Relaxed point defects in NbCuAg2Te4 (P-42m)

Each is one defect in a periodic cell, named by the atoms that it adds and removes. Nearby atoms may have rearranged, and its site needn't be the most stable one. Unless it was free, the lattice is the bulk crystal's, which may come from another functional.

One Cu vacancy (Ag16Cu7Nb8Te32), relaxed in r2SCAN:
63
Lattice="-12.7672 0 0 -12.7672 -12.7672 0 6.3836 6.3836 12.0846" pbc="T T T"
Ag -19.14 -9.58 0.014
Ag -15.954 -6.394 0.014
Ag -9.58 -6.373 0.014
Nb -6.384 -6.384 0.01
Ag -6.394 -3.187 0.014
Te -17.615 -11.27 1.599
Te -11.317 -11.317 1.619
Te -14.264 -7.92 1.599
Te -7.905 -7.905 1.611
Te -4.862 -4.862 1.611
Te -11.27 -4.848 1.599
Te -7.92 -1.497 1.599
Te -1.45 -1.45 1.619
Cu -12.767 -6.384 3.021
Cu -6.384 -6.384 3.021
Cu -6.384 0 3.021
Te -17.629 -7.905 4.432
Te -11.27 -7.92 4.444
Te -7.905 -4.862 4.432
Te -14.264 -4.848 4.444
Te -4.848 -1.497 4.444
Te -11.317 -1.45 4.423
Te -1.45 1.45 4.423
Te -7.92 1.497 4.444
Ag -19.161 -9.58 6.028
Ag -15.954 -6.373 6.028
Nb -12.767 -6.384 6.047
Ag -9.58 -6.394 6.028
Nb -6.384 -6.384 6.032
Ag -6.373 -3.187 6.028
Nb -6.384 0 6.047
Ag -12.73 -3.166 6.052
Ag -9.601 -0.037 6.052
Ag -3.166 0.037 6.052
Nb 0 0 6.08
Ag -0.037 3.166 6.052
Te -14.295 -7.894 7.649
Te -7.902 -7.902 7.636
Te -11.239 -4.873 7.649
Te -4.866 -4.866 7.636
Te -7.894 -1.528 7.649
Te -4.873 1.528 7.649
Te -1.533 -1.533 7.679
Te 1.533 1.533 7.679
Cu -12.767 -6.384 9.063
Cu -6.384 -6.384 9.052
Cu -6.384 0 9.063
Cu 0 0 9.074
Te -7.917 -4.85 10.448
Te -4.85 4.85 10.448
Te -14.278 -4.856 10.478
Te -11.249 -1.518 10.491
Te -4.856 -1.51 10.478
Te -7.911 1.51 10.478
Te -1.518 1.518 10.491
Te 1.51 4.856 10.478
Nb -6.384 -6.384 12.047
Nb -12.767 -6.384 12.08
Ag -15.985 -6.346 12.075
Ag -6.346 -3.218 12.075
Nb -6.384 0 12.08
Ag -6.421 3.218 12.075
Ag 3.218 6.346 12.075
